Relaxed structures from a DFT study of these cases:
- bulk polar (Pca21) Hf0.5Zr0.5O2; ordered alloy, stress-free
- bulk fcc Pd; stress-free
- a shorted capacitor of polar (Pca21) Hf0.5Zr0.5O2 (111) between Pd(111) electrodes; 6 cation planes thick, ordered alloy, fcc Pd strained to fit the film, abrupt single-domain model

They can include metastable forms, forms that only their symmetry keeps from distorting, and reference structures, such as a clean host or a free molecule. Many lattices were held, and may come from another functional. Learned potentials proposed many of the starting structures, and made any amorphous part.

A periodic stack of film and electrode (12 Hf, 48 O, 35 Pd and 12 Zr atoms), relaxed in r2SCAN+rVV10 with its third lattice vector free:
107
Lattice="-3.4862 6.227 0 -7.2698 0 0 1.6186 -2.3112 29.595" pbc="T T T"
Zr -5.157 3.236 -0.002
Hf -8.934 3.288 0.138
O -3.439 2.051 0.533
O -9.012 5.406 0.93
O -6.971 3.038 0.98
O -0.596 0.427 1.717
O -4.604 3.756 1.992
O -3.329 0.046 2.116
O -1.86 3.259 2.281
O -5.464 1.213 2.796
Hf -3.522 2.073 2.77
Zr -7.266 2.149 2.879
Zr -8.667 5.314 2.997
Hf -5.154 5.395 3.082
O -6.931 4.16 3.527
O -1.728 1.255 3.818
O -3.216 5.142 3.899
O -4.075 2.56 4.668
O -4.591 -0.347 4.986
O -6.817 2.166 5.088
O -5.343 5.375 5.218
O -8.952 3.337 5.71
Hf -7.005 4.187 5.737
Zr -3.492 4.259 5.838
Zr -1.394 1.211 5.925
Hf -5.15 1.294 6.032
O -6.941 0.047 6.469
O -5.213 3.384 6.776
O -3.203 1.051 6.855
O -7.566 4.676 7.632
O -8.071 1.782 7.923
O -3.028 4.28 8.028
O -5.341 1.264 8.167
O -5.167 5.462 8.638
Hf -7.009 0.079 8.68
Zr -3.491 0.149 8.792
Zr -4.88 3.336 8.877
Hf -8.634 3.414 8.982
O -3.154 2.165 9.42
O -5.223 -0.724 9.736
O -6.686 3.172 9.814
O -0.315 0.576 10.58
O -4.266 3.933 10.833
O -3.021 0.149 10.978
O -8.816 3.386 11.126
O -5.167 1.342 11.591
Hf -3.224 2.2 11.609
Zr -6.99 2.251 11.73
Zr -4.872 -0.781 11.835
Hf -1.345 -0.708 11.959
O -6.604 4.271 12.403
O -1.473 1.401 12.702
O 0.601 -0.892 12.782
O -3.885 2.828 13.403
O -4.184 -0.165 13.787
O -6.568 2.251 13.893
O -1.53 -0.687 14.124
O -8.605 3.564 14.565
Hf -6.7 4.31 14.557
Zr -3.227 4.334 14.742
Zr -1.054 1.325 14.788
Hf -4.863 1.423 14.8
O -6.534 0.165 15.322
O -2.938 1.645 15.482
O -5.027 3.45 15.529
Pd -3.786 -1.249 17.293
Pd -5.852 0.491 17.388
Pd -7.852 2.327 17.425
Pd -1.194 -0.343 17.485
Pd -3.201 1.416 17.517
Pd -2.627 4.101 17.506
Pd -5.265 3.213 17.565
Pd -4.288 0.301 19.702
Pd -2.256 -1.467 19.786
Pd 0.373 -0.584 19.793
Pd -1.65 1.201 19.786
Pd -6.298 2.072 19.757
Pd -3.687 2.974 19.817
Pd -8.324 3.868 19.752
Pd -5.311 -0.814 22.031
Pd -2.703 0.09 22.041
Pd -6.757 3.624 22.034
Pd -0.669 -1.686 22.086
Pd -7.35 0.965 22.061
Pd -4.731 1.852 22.055
Pd -2.117 2.756 22.057
Pd -3.731 -1.028 24.281
Pd -5.778 0.718 24.319
Pd -7.814 2.522 24.301
Pd -5.196 3.417 24.328
Pd -2.589 4.295 24.334
Pd -1.125 -0.118 24.392
Pd -3.166 1.641 24.352
Pd -6.231 2.246 26.519
Pd -2.191 -1.305 26.645
Pd 0.429 -0.431 26.645
Pd -4.19 0.479 26.639
Pd -8.269 4.053 26.551
Pd -1.616 1.379 26.685
Pd -3.64 3.162 26.677
O -6.243 2.237 28.511
O 0.517 -0.68 28.714
O -1.704 1.928 28.838
O -3.978 -1.089 28.961
O -3.872 3.036 29.337
Hf 1.576 -2.286 29.425
Zr -2.245 -2.283 29.567
